Relaxed structures: amorphous SiO2/HfO2 with an oxide layer of 75% Mo and 25% Sm

Each slab has the added oxide between SiO2 below and HfO2 above. Learned potentials melted, quenched and relaxed it. DFT then relaxed only its middle, for up to 12 steps.

A slab (Hf24Mo6O117Si24Sm2), relaxed in r2SCAN:
173
Lattice="10.5 0 0 0 10.5 0 0 0 30" pbc="T T F"
O 4.412 6.795 5.027
O 7.144 5.593 5.128
O 6.762 8.245 5.166
O 9.366 8.758 5.175
O 7.743 0.365 5.36
O 1.712 7.989 5.357
Si 6.051 6.814 5.541
O 9.973 4.476 5.609
O 1.966 5.513 5.562
Si 2.872 6.86 5.747
Si 7.913 9.271 5.755
O 7.751 3.126 5.905
Si 8.308 4.665 5.931
O 5.55 1.588 6.036
Si 0.274 8.526 5.994
Si 7.18 1.645 6.235
Si 0.908 4.649 6.468
O 0.64 10.018 6.486
O 3.124 0.401 6.587
O 1.903 3.441 6.991
Si 4.538 0.977 7.154
O 5.881 6.712 7.153
O 10.245 7.582 7.194
O 8.402 5.485 7.329
O 3.268 7.054 7.325
O 7.734 9.245 7.404
Si 1.796 0.036 7.457
O 4.245 4.676 7.529
O 7.498 1.3 7.813
O 0.429 5.288 7.901
Si 4.544 6.226 7.911
Si 3.195 3.532 8.003
Si 9.655 6.299 7.979
O 5.365 10.351 8.004
O 4.045 2.17 8.112
O 1.057 1.199 8.351
Si 6.973 10.341 8.362
O 2.264 9.379 8.502
O 2.424 3.381 9.454
O 4.76 6.341 9.484
O 9.346 6.667 9.511
Si 1.556 2.005 9.687
O 7.211 10.056 9.934
Si 2.552 9.702 10.053
O 2.388 0.795 10.412
O 4.057 9.257 10.431
O 0.25 2.52 10.513
O 7.112 6.242 10.741
Si 5.494 6.035 10.896
Si 8.704 6.161 10.908
O 1.532 8.753 10.887
O 9.237 4.633 11.206
O 5.185 4.682 11.636
Si 7.17 10.233 11.559
Si 10.153 3.427 11.7
O 7.182 1.318 11.893
O 4.928 7.206 11.904
Si 4.525 8.763 11.902
O 9.22 7.06 12.149
O 8.473 9.552 12.245
O 5.834 9.633 12.259
Si 1.723 8.344 12.437
O 9.388 2.348 12.738
O 1.738 6.716 12.697
O 0.818 3.756 12.821
O 1.39 0.854 12.868
O 3.203 8.926 12.871
Si 9.329 8.419 13.037
Si 7.778 2.125 13.159
O 0.391 8.856 13.198
O 7.149 3.498 13.552
Mo 0.877 2.099 13.848
Sm 5.561 4.963 13.804
O 6.7 6.943 14.025
O 3.216 4.77 14.244
O 7.69 1.119 14.475
Mo 1.843 6.044 14.459
O 8.859 8.216 14.578
O 2.313 2.482 14.946
O 10.358 1.404 15.089
O 0.153 5.962 15.113
O 2.541 7.369 15.205
Mo 7.563 7.218 15.555
O 4.799 3.692 15.724
Si 3.143 3.716 15.815
O 6.853 5.518 16.061
O 1.967 4.834 16.191
Mo 7.27 1.186 16.276
O 6.65 8.358 16.384
O 5.684 0.678 16.529
Sm 1.179 1.492 17.101
O 7.443 2.875 17.056
O 8.938 6.798 17.105
O 2.878 10.407 17.074
O 8.305 0.11 17.155
Hf 0.268 5.492 17.208
O 3.009 2.869 17.269
O 10.282 3.354 17.283
Hf 5.783 4.433 17.378
O 4.058 7.904 17.557
O 4.117 5.304 17.901
O 1.234 6.938 18.058
Mo 3.603 9.388 18.287
Hf 8.929 3.051 18.668
O 9.925 1.193 18.893
O 9.489 5.082 18.94
O 6.865 5.549 18.891
O 5.426 3.258 19.037
O 1.613 4.734 19.066
Hf 2.957 6.445 19.109
Hf 8.415 6.887 19.063
O 9.871 9.093 19.062
O 1.864 1.714 19.181
O 7.554 1.433 19.272
Hf 3.234 3.242 19.336
O 7.424 8.771 19.302
O 2.363 8.746 19.412
O 4.955 10.013 19.351
Mo 8.536 10.335 19.594
O 4.597 7.247 20.159
O 3.817 4.903 20.436
O 9.727 3.216 20.545
Hf 5.883 1.775 20.597
O 4.007 1.876 20.591
Hf 0.347 5.01 20.634
Hf 5.739 5.2 20.624
O 9.752 6.917 20.598
Hf 0.652 8.514 20.621
Hf 0.616 1.619 20.687
Hf 5.884 8.591 20.696
O 1.743 6.782 21.029
O 9.375 0.004 21.108
O 6.988 6.889 21.134
O 6.858 10.424 21.141
O 1.684 3.359 21.19
O 6.79 3.494 21.194
O 1.479 10.32 21.201
O 0.501 1.634 22.791
O 5.747 1.636 22.816
O 0.499 5.133 22.791
O 5.746 5.135 22.814
O 0.499 8.634 22.791
O 5.746 8.634 22.815
O 3.029 1.628 23.001
O 8.274 1.637 22.999
O 3.028 5.13 22.998
O 8.273 5.134 23
O 3.029 8.63 23.001
O 8.271 8.635 23.002
Hf 1.914 3.379 23.276
Hf 7.159 3.385 23.297
Hf 1.913 6.88 23.277
Hf 7.159 6.884 23.297
Hf 1.914 10.379 23.279
Hf 7.159 10.386 23.296
Hf 4.494 1.628 24.398
Hf 9.751 1.634 24.379
Hf 4.493 5.129 24.396
Hf 9.751 5.133 24.379
Hf 4.494 8.629 24.398
Hf 9.75 8.633 24.379
O 0.544 3.381 24.747
O 0.543 6.884 24.746
O 0.542 10.384 24.747
O 3.346 3.379 24.814
O 5.79 3.382 24.773
O 8.604 3.386 24.815
O 3.346 6.878 24.815
O 5.79 6.88 24.772
O 8.604 6.883 24.813
O 3.346 10.379 24.819
O 5.789 10.383 24.771
O 8.603 10.387 24.814

A slab (Hf24Mo6O117Si24Sm2), relaxed in r2SCAN:
173
Lattice="10.5 0 0 0 10.5 0 0 0 30" pbc="T T F"
O 4.008 6.889 5.036
O 0.987 2.714 5.174
O 1.86 5.415 5.163
O 1.375 8.033 5.22
O 0.278 0.039 5.367
O 5.607 4.732 5.407
O 6.736 7.254 5.421
Si 2.464 6.873 5.633
O 9.162 8.438 5.574
Si 5.41 6.345 5.731
O 5.872 1.86 5.757
Si 0.933 4.253 5.796
O 9.908 4.815 5.901
Si 0.179 8.973 5.873
Si 1.073 1.298 6.026
O 6.916 9.828 6.02
O 2.594 0.757 6.247
Si 6.163 3.413 6.224
O 7.766 3.491 6.242
Si 7.649 8.38 6.212
Si 6.219 0.589 6.754
Si 8.824 4.387 7.042
O 1.383 4.031 7.325
O 5.21 6.527 7.329
O 2.664 7.051 7.253
O 4.829 0.07 7.45
O 0.377 8.959 7.472
O 0.527 1.597 7.556
Si 3.307 0.58 7.702
O 5.564 3.476 7.724
O 8.032 5.595 7.722
O 7.77 8.082 7.822
O 7.292 1.156 7.866
Si 3.836 6.4 8.18
O 3.392 2.081 8.325
Si 0.557 3.048 8.304
O 9.531 3.603 8.282
O 3.46 4.846 8.303
Si 4.21 3.451 8.588
O 2.446 10.055 8.664
Si 7.888 6.815 8.796
Si 1.109 9.192 8.886
Si 7.509 0.863 9.498
O 9.256 6.656 9.62
O 4.033 7.164 9.566
O 1.195 7.742 9.646
O 1.154 3.194 9.761
O 6.654 7.022 9.865
O 0.262 10.155 9.859
O 8.218 9.947 9.979
O 6.048 0.867 10.177
O 4.506 3.465 10.17
O 8.395 2.018 10.271
Si 0.037 7.007 10.539
Si 5.261 7.571 10.531
O 5.025 9.122 10.932
Si 9.586 9.773 10.889
O 0.6 5.55 11.088
Si 0.97 3.943 11.194
Si 5.275 0.196 11.444
O 9.904 8.259 11.464
O 4.015 1.291 11.631
Si 3.879 2.917 11.553
Si 9.106 1.999 11.744
O 10.261 3.117 11.891
O 2.409 3.566 11.872
O 5.055 6.628 11.882
O 9.549 0.449 12.021
O 4.867 3.689 12.628
O 6.011 0.079 12.847
O 2.102 7.259 12.833
O 8.049 2.397 12.932
O 7.282 5.378 12.933
O 1.825 9.967 13.008
Mo 5.606 5.336 13.068
Mo 2.266 8.588 13.871
O 3.978 8.668 14.528
O 0.892 4.839 14.61
O 4.99 5.875 14.622
Mo 7.722 2.713 14.723
O 6.293 3.82 14.839
Sm 5.974 9.893 14.919
O 7.035 8.01 15.281
O 7.348 1.172 15.462
O 9.065 3.361 15.494
O 1.942 1.064 15.565
O 1.454 8.254 15.588
O 3.986 2.792 16.224
Mo 1.306 4.912 16.242
O 3.031 5.477 16.326
Hf 5.101 4.551 16.417
O 9.216 8.61 16.572
O 4.169 10.367 16.646
Mo 3.11 1.326 16.746
Sm 3.735 7.833 16.792
Si 7.626 8.085 16.771
O 1.169 3.307 17.023
O 0.352 6.19 17.108
O 5.294 6.37 17.217
Mo 0.425 8.576 17.209
O 6.437 3.536 17.449
O 6.735 9.344 17.406
O 0.802 10.181 17.417
O 7.666 6.904 17.847
O 1.946 7.822 18.216
O 2.615 1.584 18.51
O 10.265 1.524 18.931
O 10.091 8.086 18.943
O 4.728 4.67 19.015
O 4.637 8.275 18.964
O 10.107 4.608 19.112
O 2.113 4.835 19.055
Hf 6.05 6.499 19.119
O 5.296 1.212 19.192
Hf 1.033 2.996 19.154
Hf 0.767 6.34 19.315
Hf 6.136 9.806 19.299
Hf 6.146 3.152 19.361
O 7.127 5.027 19.949
O 7.959 10.275 19.913
O 7.011 8.017 20.156
O 7.855 2.666 20.306
Hf 3.629 1.194 20.536
Hf 9.266 1.179 20.523
O 2.529 10.042 20.477
Hf 8.885 4.491 20.64
Hf 3.481 4.774 20.588
Hf 8.929 8.423 20.569
O 2.434 2.87 20.673
O 2.215 6.675 20.74
Hf 3.442 8.313 20.654
O 4.818 6.464 20.999
O 9.864 6.472 20.963
O 10.293 2.986 21.105
O 4.919 3.059 21.075
O 4.997 9.924 21.082
O 10.157 9.93 21.145
O 3.736 1.224 22.729
O 8.986 1.228 22.717
O 3.736 4.724 22.729
O 8.99 4.73 22.714
O 3.732 8.232 22.729
O 8.986 8.238 22.715
O 1.018 1.229 22.92
O 6.264 1.226 22.923
O 1.018 4.726 22.916
O 6.264 4.729 22.915
O 1.015 8.23 22.922
O 6.262 8.229 22.916
Hf 5.151 2.977 23.209
Hf 10.403 2.977 23.2
Hf 5.149 6.478 23.209
Hf 10.405 6.478 23.198
Hf 5.147 9.977 23.212
Hf 10.401 9.98 23.202
Hf 2.487 1.225 24.315
Hf 7.741 1.227 24.305
Hf 2.486 4.723 24.313
Hf 7.74 4.729 24.299
Hf 2.486 8.227 24.315
Hf 7.739 8.229 24.301
O 1.339 2.978 24.736
O 3.784 2.973 24.685
O 6.595 2.981 24.73
O 9.034 2.979 24.671
O 1.342 6.475 24.731
O 3.784 6.476 24.685
O 6.596 6.48 24.729
O 9.037 6.481 24.668
O 1.34 9.979 24.736
O 3.783 9.976 24.69
O 6.594 9.976 24.734
O 9.035 9.98 24.678

A slab (Hf24Mo6O117Si24Sm2), relaxed in r2SCAN:
173
Lattice="10.5 0 0 0 10.5 0 0 0 31" pbc="T T F"
O 7.545 0.778 5.455
O 10.329 0.141 5.571
O 1.851 8.677 5.683
O 4.796 1.503 5.799
O 2.276 0.732 5.949
O 2.401 5.958 5.901
O 6.737 3.185 5.967
Si 8.825 0.057 6.183
Si 6.364 1.635 6.212
O 4.416 7.71 6.184
O 8.548 8.969 6.178
Si 2.773 7.508 6.336
Si 1.202 10.078 6.276
O 6.147 5.694 6.378
O 2.776 3.269 6.459
Si 3.366 1.736 6.565
O 0.393 4.509 6.915
Si 2.027 4.667 6.868
Si 6.69 4.343 7.079
O 9.346 6.672 7.119
Si 5.548 6.995 7.14
Si 8.456 7.984 7.444
O 8.212 4.478 7.622
O 8.913 0.657 7.715
Si 9.656 5.201 7.73
O 6.854 7.806 7.652
O 6.475 1.238 7.794
O 2.497 7.604 7.936
O 0.888 9.844 7.867
O 3.584 1.217 8.081
O 5.593 3.934 8.221
O 2.55 5.073 8.357
O 4.798 6.534 8.5
O 9.142 8.653 8.748
Si 7.773 1.135 8.777
Si 3.217 6.475 8.846
Si 0.05 9.358 9.169
O 10.115 5.268 9.278
O 8.242 2.534 9.451
Si 3.939 1.062 9.624
Si 5.308 3.689 9.801
O 5.141 2.082 10.025
O 7.418 0.204 10.058
O 0.843 8.272 10.087
O 10.272 0.079 10.22
O 4.38 10.098 10.206
O 2.567 1.442 10.407
O 3.937 4.247 10.434
O 3.08 6.819 10.381
O 6.615 4.312 10.543
Si 7.863 3.314 10.839
Si 10.365 5.037 10.855
O 1.364 4.487 11.152
O 9.196 4.039 11.386
Si 7.318 0.631 11.642
O 10.209 6.448 11.628
Si 0.569 7.812 11.63
Si 2.891 4.285 11.689
Si 4.587 9.816 11.815
Si 10.204 0.033 11.858
O 7.212 2.236 11.85
Si 2.42 1.396 12.02
Si 3.314 7.066 11.955
O 4.436 8.228 12.165
O 6.066 10.318 12.264
O 8.729 0.377 12.386
O 0.893 1.01 12.405
O 10.329 9.014 12.381
O 2.86 2.885 12.534
O 1.923 7.657 12.487
O 3.445 0.237 12.571
O 3.45 5.556 12.569
O 0.13 0.246 15.154
O 6.027 5.377 15.289
O 8.162 1.706 15.661
O 1.585 6.899 15.86
O 3.558 1.528 16.032
O 8.122 9.398 16.008
Mo 9.08 0.379 16.148
O 3.427 9.419 16.089
Hf 1.815 0.294 16.276
O 1.062 2.107 16.781
Mo 5.622 4.954 16.868
O 9.639 6.917 17.144
O 0.828 9.134 17.134
O 5.609 3.071 17.157
O 4.033 5.511 17.204
Mo 0.855 7.349 17.302
O 5.525 8.203 17.29
O 1.354 4.993 17.534
Mo 4.273 1.888 17.615
Mo 4.081 9.059 17.706
Sm 7.743 7.995 17.799
O 5.417 0.342 17.877
O 9.499 0.476 17.899
O 9.596 3.574 17.941
Mo 0.769 3.386 18.04
O 6.744 5.797 18.002
O 2.813 0.277 18.103
O 3.044 3.016 18.232
O 2.875 7.809 18.152
O 0.693 6.976 19.407
Sm 2.946 5.664 19.477
O 0.917 1.827 19.578
O 7.801 9.487 19.628
O 4.453 1.621 19.75
O 4.832 4.326 19.812
O 4.852 6.939 19.782
O 8.109 6.92 19.833
O 4.332 9.524 19.763
O 7.898 1.539 19.86
O 0.868 4.35 19.864
Hf 9.698 0.51 20.023
O 8.076 4.4 20.037
O 0.943 9.764 19.976
Hf 6.2 0.432 20.073
Hf 2.65 0.408 20.193
Hf 6.358 5.654 20.251
Hf 9.733 5.668 20.264
O 2.702 7.17 21.278
Hf 1.028 8.256 21.317
Hf 7.946 2.946 21.398
Hf 1.03 3.065 21.426
Hf 4.467 3.093 21.358
Hf 4.511 8.163 21.357
Hf 7.997 8.315 21.379
O 9.775 1.913 21.519
O 2.691 1.856 21.572
O 6.154 1.857 21.57
O 9.821 7.141 21.648
O 6.344 7.109 21.742
O 6.21 9.668 21.717
O 9.575 9.724 21.718
O 2.777 4.367 21.757
O 2.77 9.644 21.826
O 6.252 4.372 21.888
O 9.835 4.443 21.888
O 0.996 3.266 23.495
O 4.497 3.265 23.493
O 7.999 3.268 23.491
O 0.989 8.517 23.488
O 4.498 8.516 23.488
O 8.008 8.518 23.488
O 0.996 0.544 23.682
O 4.497 0.541 23.684
O 7.999 0.544 23.679
O 0.994 5.792 23.684
O 4.496 5.79 23.685
O 7.997 5.793 23.68
Hf 2.744 4.676 23.978
Hf 6.247 4.677 23.975
Hf 9.745 4.675 23.975
Hf 2.744 9.93 23.971
Hf 6.25 9.928 23.969
Hf 9.747 9.925 23.973
Hf 0.996 2.01 25.077
Hf 4.497 2.013 25.074
Hf 7.999 2.011 25.073
Hf 0.993 7.264 25.072
Hf 4.497 7.263 25.071
Hf 7.998 7.263 25.071
O 6.248 3.305 25.446
O 9.743 3.303 25.449
O 2.743 8.556 25.439
O 6.249 8.556 25.439
O 2.746 0.864 25.498
O 6.248 0.864 25.497
O 9.747 0.86 25.5
O 2.747 3.306 25.45
O 2.745 6.117 25.5
O 6.247 6.115 25.498
O 9.744 6.111 25.5
O 9.747 8.555 25.451

A slab (Hf24Mo6O117Si24Sm2), relaxed in r2SCAN:
173
Lattice="10.5 0 0 0 10.5 0 0 0 31" pbc="T T F"
O 3.939 5.173 5.521
O 6.318 6.711 5.498
O 8.316 8.392 5.676
O 9.181 1.003 5.818
O 1.421 1.264 5.752
O 1.202 4.577 5.816
O 3.978 0.631 5.953
O 8.992 4.563 6.014
O 10.44 6.802 6.024
O 5.67 9.144 5.984
O 0.269 9.429 5.952
O 6.534 1.057 6.177
Si 5.37 5.598 6.189
Si 0.126 0.5 6.335
O 6.305 4.277 6.346
Si 6.825 8.054 6.259
Si 2.709 4.539 6.409
Si 9.786 8.22 6.383
Si 10.389 5.257 6.497
Si 5.329 0.082 6.627
Si 2.78 1.459 6.621
O 3.137 3.019 6.706
Si 7.97 1.132 6.899
Si 7.769 4.099 7.004
O 8.038 2.604 7.535
O 4.993 6.322 7.59
O 2.613 5.385 7.793
O 0.086 0.824 7.948
O 7.034 8.044 7.888
O 9.595 8.329 7.998
O 8.042 10.459 8.011
O 2.591 0.856 8.122
O 10.423 5.112 8.131
O 5.168 0.045 8.25
O 7.86 4.992 8.354
Si 3.793 6.082 8.633
Si 8.206 8.943 8.577
Si 1.27 0.757 9.049
Si 9.235 4.966 9.223
O 3.306 7.436 9.364
O 4.399 5.065 9.729
Si 5.114 0.264 9.845
O 1.157 9.859 9.847
O 9.398 3.62 10.124
O 1.304 1.927 10.166
O 8.151 8.878 10.168
O 9.111 6.173 10.297
O 6.619 0.612 10.352
O 4.293 1.598 10.354
O 4.553 9.405 10.584
Si 3.673 8.044 10.835
Si 5.074 5.369 11.163
O 6.667 5.598 11.15
Si 1.104 9.486 11.431
Si 8.159 5.993 11.613
O 4.421 6.814 11.639
Si 9.267 3.317 11.72
O 2.326 8.441 11.659
Si 8.549 8.864 11.739
Si 1.438 1.897 11.796
Si 4.426 2.377 11.804
O 10.161 8.916 11.848
Si 7.049 0.982 11.872
O 8.161 2.156 11.944
O 4.834 3.955 11.931
O 1.29 0.356 12.278
O 0.206 2.829 12.322
O 2.889 2.372 12.358
O 8.783 4.715 12.435
O 8.12 7.422 12.374
O 7.751 10.111 12.445
O 5.646 1.535 12.563
O 9.53 9.017 14.925
O 4.338 8.609 15.502
O 5.973 4.067 16.292
O 3.709 5.95 16.258
Mo 9.956 8.709 16.534
O 0.793 7.561 16.602
Mo 5.18 8.627 16.944
O 6.117 10.184 16.918
O 2.62 10.368 16.879
O 6.01 6.982 17.004
Mo 4.821 5.049 17.205
O 3.649 3.391 17.395
O 8.559 7.978 17.419
O 10.469 10.25 17.372
O 8.222 1.096 17.759
O 0.991 2.096 17.905
Sm 7.652 3.455 17.928
O 1.353 4.723 18.019
Mo 1.7 0.147 18.267
Sm 2.105 6.953 18.391
O 4.042 8.454 18.36
Mo 2.204 3.289 18.459
O 8.864 5.3 18.531
O 6.3 5.096 18.571
Mo 6.951 0.309 18.669
O 5.972 1.795 18.71
Hf 7.429 6.841 18.727
O 3.899 5.568 18.835
O 6.55 8.865 18.997
O 3.006 1.25 19.136
O 1.686 9.106 19.107
O 8.164 0.304 20.169
O 8.216 3.276 20.207
O 2.884 3.58 20.193
O 0.734 6.392 20.183
O 0.564 0.539 20.287
O 5.691 0.097 20.431
O 0.284 3.441 20.446
O 5.875 6.868 20.431
O 8.489 7.001 20.415
Hf 9.546 5.195 20.471
Hf 4.746 8.697 20.461
O 5.362 3.464 20.709
Hf 4.305 1.649 20.781
Hf 9.571 1.768 20.824
Hf 4.415 5.307 20.846
O 3.277 7.272 20.823
O 3.385 10.052 21.194
Hf 1.617 0.046 21.939
Hf 1.604 6.861 21.941
Hf 6.957 3.448 21.998
Hf 1.646 3.522 22.003
O 8.173 5.124 22.04
O 2.83 1.855 22.114
Hf 7.217 7.055 22.055
Hf 7.091 10.436 22.052
O 2.9 5.152 22.183
O 8.169 1.723 22.306
O 5.616 8.687 22.345
O 8.145 8.812 22.31
O 0.336 5.231 22.445
O 0.85 8.708 22.376
O 5.607 1.656 22.469
O 0.317 1.768 22.493
O 5.683 5.28 22.486
O 1.547 3.47 24.12
O 6.798 3.471 24.122
O 1.548 6.98 24.118
O 6.798 6.976 24.122
O 1.549 10.477 24.119
O 6.798 10.477 24.122
O 4.27 3.48 24.316
O 9.52 3.481 24.316
O 4.271 6.98 24.317
O 9.519 6.98 24.314
O 4.27 10.479 24.315
O 9.521 10.478 24.315
Hf 0.136 1.73 24.603
Hf 5.386 1.729 24.605
Hf 0.133 5.231 24.605
Hf 5.385 5.23 24.608
Hf 0.136 8.73 24.603
Hf 5.385 8.731 24.605
Hf 2.8 3.477 25.704
Hf 8.05 3.477 25.706
Hf 2.799 6.979 25.704
Hf 8.05 6.979 25.706
Hf 2.799 10.478 25.704
Hf 8.052 10.478 25.706
O 1.506 1.729 26.076
O 3.947 1.729 26.129
O 6.757 1.73 26.078
O 9.198 1.728 26.128
O 1.507 5.231 26.074
O 3.947 5.229 26.132
O 6.757 5.229 26.08
O 9.198 5.23 26.132
O 1.506 8.731 26.076
O 3.947 8.729 26.13
O 6.757 8.733 26.078
O 9.199 8.727 26.13

A slab (Hf24Mo6O117Si24Sm2), relaxed in r2SCAN:
173
Lattice="10.5 0 0 0 10.5 0 0 0 31" pbc="T T F"
O 1.486 5.811 5.419
O 1.448 0.438 5.713
O 2.027 2.975 5.675
O 0.643 8.482 5.775
O 9.312 0.175 6.093
O 3.98 1.221 6.09
Si 1.259 4.335 6.132
O 10.128 4.132 6.172
O 6.756 0.891 6.256
Si 1.515 7.2 6.328
O 5.111 9.277 6.336
Si 0.287 9.986 6.335
Si 2.407 1.551 6.408
O 3.102 7.544 6.542
Si 5.26 0.381 6.661
Si 8.188 0.898 7.068
Si 4.492 8.036 7.22
O 7.865 5.227 7.348
O 8.543 2.497 7.394
Si 9.067 4.085 7.427
O 5.612 6.841 7.415
O 1.867 4.511 7.635
O 0.76 6.857 7.734
O 2.063 1.444 8.039
O 0.387 9.993 7.958
Si 6.961 6.324 8.214
O 5.217 0.581 8.261
O 8.077 10.421 8.413
Si 0.943 5.465 8.555
O 7.754 7.709 8.647
O 10.018 4.666 8.678
O 4.125 8.691 8.676
Si 0.948 0.635 8.959
O 10.339 1.751 9.373
Si 7.744 9.165 9.377
Si 4.861 9.972 9.37
O 6.745 5.539 9.612
O 1.371 5.986 10.004
O 6.273 9.455 9.982
O 8.369 3.405 10.184
O 1.398 10.402 10.325
Si 9.773 2.658 10.592
O 5.683 3.492 10.635
Si 7.084 4.316 10.615
O 8.816 9.143 10.585
O 3.893 10.272 10.606
O 0.494 3.593 11.123
O 2.391 8.044 11.248
Si 2.526 9.691 11.271
Si 1.329 6.82 11.401
O 3.176 3.418 11.59
O 9.37 1.65 11.78
Si 4.739 3.091 11.887
O 10.433 7.54 11.896
O 5.121 1.526 12.142
Si 1.72 3.944 12.139
O 7.402 4.834 12.115
Si 9.164 8.57 12.057
O 1.718 5.571 12.411
O 7.903 7.813 12.731
O 2.464 10.104 12.817
O 6.079 9.599 12.939
O 9.446 9.879 13.05
Si 5.925 0.665 13.234
Si 9.018 0.952 13.161
O 5.22 3.895 13.216
O 7.436 1.218 13.506
O 1.462 3.063 13.466
Si 6.619 4.693 13.54
O 6.109 6.238 13.897
Mo 6.471 8.016 14.048
O 9.773 1.782 14.367
O 4.954 0.874 14.579
O 7.448 4.038 14.7
Si 0.758 2.458 14.771
O 4.927 8.447 14.813
Sm 2.983 9.764 14.852
O 7.606 8.236 15.359
O 1.552 1.216 15.458
O 3.464 3.344 15.613
O 0.436 3.669 15.798
O 1.906 7.974 15.826
Mo 4.435 2.03 16.01
Sm 8.181 2.563 16.217
O 7.912 0.36 16.27
O 5.844 2.663 16.773
Hf 8.703 9.265 16.843
O 3.539 0.761 16.935
O 0.081 9.832 16.875
O 10.039 7.391 17.166
Mo 1.221 7.82 17.438
O 8.916 4.622 17.536
Hf 1.328 0.783 17.604
O 10.137 2.04 17.665
Hf 0.396 3.817 17.808
O 7.053 6.666 17.755
O 1.934 6.255 18.001
O 2.074 2.666 18.173
O 2.173 9.363 18.155
O 7.49 2.28 18.57
Mo 7.936 5.623 18.748
O 8.292 9.321 18.792
O 0.95 0.668 19.723
O 6.739 4.601 19.73
O 9.033 6.672 19.682
O 6.133 0.308 19.829
O 1.06 4.385 19.795
O 0.964 7.812 19.804
O 9.121 3.833 19.895
O 3.444 0.801 20.038
O 3.662 4.356 20.016
O 6.429 8.002 19.995
O 3.559 7.781 20.084
Hf 2.468 2.648 20.212
Mo 7.796 2.578 20.212
Hf 2.367 6.08 20.194
Hf 2.253 9.472 20.292
Mo 7.295 9.511 20.302
O 8.576 0.874 20.413
O 6.234 2.58 21.257
Hf 10.099 7.585 21.39
Hf 4.876 0.729 21.473
Hf 10.32 0.833 21.47
Hf 10.255 4.355 21.547
Hf 5.116 4.454 21.475
Hf 5.024 7.731 21.548
O 0.973 2.523 21.606
O 0.987 6.064 21.681
O 8.667 9.183 21.657
O 0.757 9.516 21.703
O 6.095 6.091 21.78
O 3.755 2.53 21.927
O 3.607 6.008 21.935
O 3.574 9.574 21.936
O 6.111 9.563 21.942
O 8.927 2.64 22.004
O 8.998 5.934 22.034
O 4.776 0.76 23.61
O 10.023 0.77 23.598
O 4.78 4.263 23.607
O 10.025 4.267 23.601
O 4.78 7.755 23.613
O 10.027 7.764 23.602
O 2.249 0.755 23.794
O 7.495 0.77 23.802
O 2.25 4.255 23.796
O 7.498 4.272 23.806
O 2.254 7.754 23.801
O 7.498 7.767 23.805
Hf 3.366 2.507 24.087
Hf 8.611 2.52 24.086
Hf 3.368 6.003 24.091
Hf 8.613 6.019 24.09
Hf 3.366 9.506 24.092
Hf 8.611 9.519 24.085
Hf 0.776 0.758 25.182
Hf 6.027 0.765 25.195
Hf 0.777 4.256 25.185
Hf 6.027 4.265 25.197
Hf 0.778 7.756 25.186
Hf 6.029 7.763 25.2
O 1.925 2.504 25.608
O 4.733 2.515 25.564
O 7.176 2.517 25.617
O 9.983 2.515 25.558
O 1.922 6.003 25.609
O 4.73 6.007 25.572
O 7.175 6.019 25.623
O 9.981 6.014 25.564
O 1.921 9.505 25.609
O 4.73 9.512 25.571
O 7.173 9.517 25.614
O 9.98 9.519 25.556
